Relaxed surfaces of Pt3Si (C2/m)

Miller indices refer to the conventional cell with roughly a = 7.7 Å, b = 7.9 Å, c = 5.4 Å, beta = 133.0°. A slab's termination, or an adsorbate's site, needn't be the most stable one. Unless it was free, the lattice is the bulk crystal's, which may come from another functional.

A (110) slab with H added as an adsorbate (1 H, 12 Pt and 4 Si atoms), relaxed in RPBE with the first 8 atoms held:
17
Lattice="5.4636 0 0 2.6631 4.8877 0 0 0 21.7713" pbc="T T F"
Pt 5.231 4.503 6.003
Pt 5.353 0.29 6.224
Pt 1.807 2.431 6.308
Si 4.192 2.395 6.26
Si 1.074 0.946 8.232
Pt 3.441 0.967 8.322
Pt 5.386 3.114 8.39
Pt 2.647 3.71 8.815
Pt 5.476 1.16 10.465
Pt 2.752 1.734 10.876
Pt 4.673 3.91 10.966
Si 7.048 3.915 11.027
Pt 6.331 2.403 12.932
Si 3.941 2.429 12.984
Pt 2.796 4.539 13.04
Pt 2.917 0.331 13.354
H 3.189 0.317 14.904

A (110) slab with H added as an adsorbate (1 H, 12 Pt and 4 Si atoms), relaxed in RPBE with the first 8 atoms held:
17
Lattice="5.4636 0 0 2.6631 4.8877 0 0 0 21.7713" pbc="T T F"
Pt 5.231 4.503 6.003
Pt 5.353 0.29 6.224
Pt 1.807 2.431 6.308
Si 4.192 2.395 6.26
Si 1.074 0.946 8.232
Pt 3.441 0.967 8.322
Pt 5.386 3.114 8.39
Pt 2.647 3.71 8.815
Pt 5.474 1.157 10.47
Pt 2.739 1.749 10.868
Pt 4.653 3.91 10.946
Si 7.035 3.933 11.035
Pt 6.368 2.414 12.933
Si 3.974 2.457 12.961
Pt 2.842 4.569 13.086
Pt 2.957 0.345 13.324
H 6.961 4.731 14.315

A (110) slab with H added as an adsorbate (1 H, 12 Pt and 4 Si atoms), relaxed in RPBE with the first 8 atoms held:
17
Lattice="5.4636 0 0 2.6631 4.8877 0 0 0 21.7713" pbc="T T F"
Pt 5.231 4.503 6.003
Pt 5.353 0.29 6.224
Pt 1.807 2.431 6.308
Si 4.192 2.395 6.26
Si 1.074 0.946 8.232
Pt 3.441 0.967 8.322
Pt 5.386 3.114 8.39
Pt 2.647 3.71 8.815
Pt 5.456 1.159 10.442
Pt 2.693 1.73 10.887
Pt 4.653 3.876 10.986
Si 7.024 3.915 10.989
Si 3.795 2.521 13.007
Pt 6.161 2.489 13.004
Pt 2.596 4.611 13.045
Pt 2.732 0.431 13.403
H 1.495 1.425 14.18

A (110) slab with OH added as an adsorbate (1 H, 1 O, 12 Pt and 4 Si atoms), relaxed in RPBE with the first 8 atoms held:
18
Lattice="5.4636 0 0 2.6631 4.8877 0 0 0 21.7713" pbc="T T F"
Pt 5.231 4.503 6.003
Pt 5.353 0.29 6.224
Pt 1.807 2.431 6.308
Si 4.192 2.395 6.26
Si 1.074 0.946 8.232
Pt 3.441 0.967 8.322
Pt 5.386 3.114 8.39
Pt 2.647 3.71 8.815
Pt 5.395 1.164 10.457
Pt 2.664 1.743 10.832
Pt 4.644 3.856 10.96
Si 7.013 3.907 11.028
Pt 6.245 2.447 12.916
Pt 2.814 4.529 12.994
Pt 2.946 0.475 13.194
Si 3.968 2.527 13.777
O 4.028 2.621 15.455
H 4.575 3.33 15.831

A (110) slab (12 Pt and 4 Si atoms), relaxed in RPBE with the first 8 atoms held:
16
Lattice="5.4636 0 0 2.6631 4.8877 0 0 0 21.7713" pbc="T T F"
Pt 5.231 4.503 6.003
Pt 5.353 0.29 6.224
Pt 1.807 2.431 6.308
Si 4.192 2.395 6.26
Si 1.074 0.946 8.232
Pt 3.441 0.967 8.322
Pt 5.386 3.114 8.39
Pt 2.647 3.71 8.815
Pt 5.464 1.169 10.451
Pt 2.724 1.763 10.881
Pt 4.672 3.909 10.957
Si 7.04 3.932 11.03
Si 3.918 2.491 13.011
Pt 6.301 2.452 12.955
Pt 2.756 4.594 13.04
Pt 2.88 0.39 13.279
